Relaxed point defects in Ba2Cd2As2S (R-3m)

Each is one defect in a periodic cell, named by the atoms that it adds and removes. Nearby atoms may have rearranged, and its site needn't be the most stable one. Unless it was free, the lattice is the bulk crystal's, which may come from another functional.

One S vacancy (As18Ba18Cd18S8, net moment 0.6 μB), relaxed in r2SCAN+rVV10:
62
Lattice="-2.2601 -6.5244 11.3771 -2.2601 1.3049 -22.7542 15.8208 6.5244 -11.3771" pbc="T T T"
Cd 9.05 5.226 -27.443
As 6.78 3.915 -26.641
As 11.308 3.908 -26.618
Ba 8.979 2.645 -24.657
Ba 4.52 2.607 -24.596
S 9.052 5.199 -22.755
Ba 6.777 3.916 -20.912
Ba 11.299 3.988 -20.852
As 4.513 2.617 -18.878
As 9.036 2.612 -18.897
Cd 2.261 1.316 -18.065
Cd 6.774 1.316 -18.06
Cd 11.293 1.309 -18.072
Cd 13.566 5.224 -18.058
Cd -2.259 -1.298 -16.074
Cd 2.257 -1.303 -16.06
Cd 4.533 2.61 -16.071
Cd 9.048 2.605 -16.067
As 0.006 -2.613 -15.256
As 2.265 1.302 -15.256
As 6.79 1.303 -15.253
As 11.307 1.301 -15.255
As 13.57 5.216 -15.241
Ba -2.196 -3.88 -13.279
Ba -0.002 0.001 -13.219
Ba 4.522 0.002 -13.219
Ba 9.043 0.002 -13.22
Ba 11.3 3.911 -13.22
S -2.271 -1.324 -11.377
S 2.26 -1.305 -11.385
S 9.041 2.61 -11.37
Ba 0 -2.606 -9.535
Ba 2.257 1.303 -9.535
Ba 6.778 1.303 -9.536
Ba 11.303 1.303 -9.536
Ba 13.496 5.185 -9.475
As -2.27 -3.912 -7.513
As -0.007 0.004 -7.499
As 4.51 0.002 -7.501
As 9.035 0.003 -7.498
As 11.295 3.918 -7.498
Cd 2.252 -1.3 -6.687
Cd 6.768 -1.305 -6.683
Cd 9.043 2.608 -6.694
Cd 13.56 2.603 -6.68
Cd -2.265 -3.919 -4.697
Cd 0.008 -0.004 -4.683
Cd 4.526 -0.011 -4.694
Cd 9.04 -0.012 -4.689
As 2.265 -1.307 -3.857
As 6.787 -1.312 -3.876
Ba 0.002 -2.683 -1.902
Ba 4.523 -2.611 -1.842
S -2.249 -3.895 0
S 2.249 -3.894 0.001
S 4.497 0 0.001
S 9.064 0 -0.001
Ba 6.781 -1.302 1.842
Ba 2.321 -1.34 1.902
As -0.007 -2.603 3.864
As 4.52 -2.61 3.887
Cd 2.25 -3.921 4.689
